Relaxed crystal structures

Al3Si (Pm-3m), relaxed in r2SCAN:
{"group": "Pm-3m", "cell": {"a": 3.943}, "sites": [["Al", "3c", 0, 0.5, 0.5], ["Si", "1a", 0, 0, 0]]}

ScAl2Si (P4/mmm), relaxed in r2SCAN:
{"group": "P4/mmm", "cell": {"a": 3.955, "c": 4.204}, "sites": [["Sc", "1a", 0, 0, 0], ["Si", "1c", 0.5, 0.5, 0], ["Al", "2e", 0, 0.5, 0.5]]}
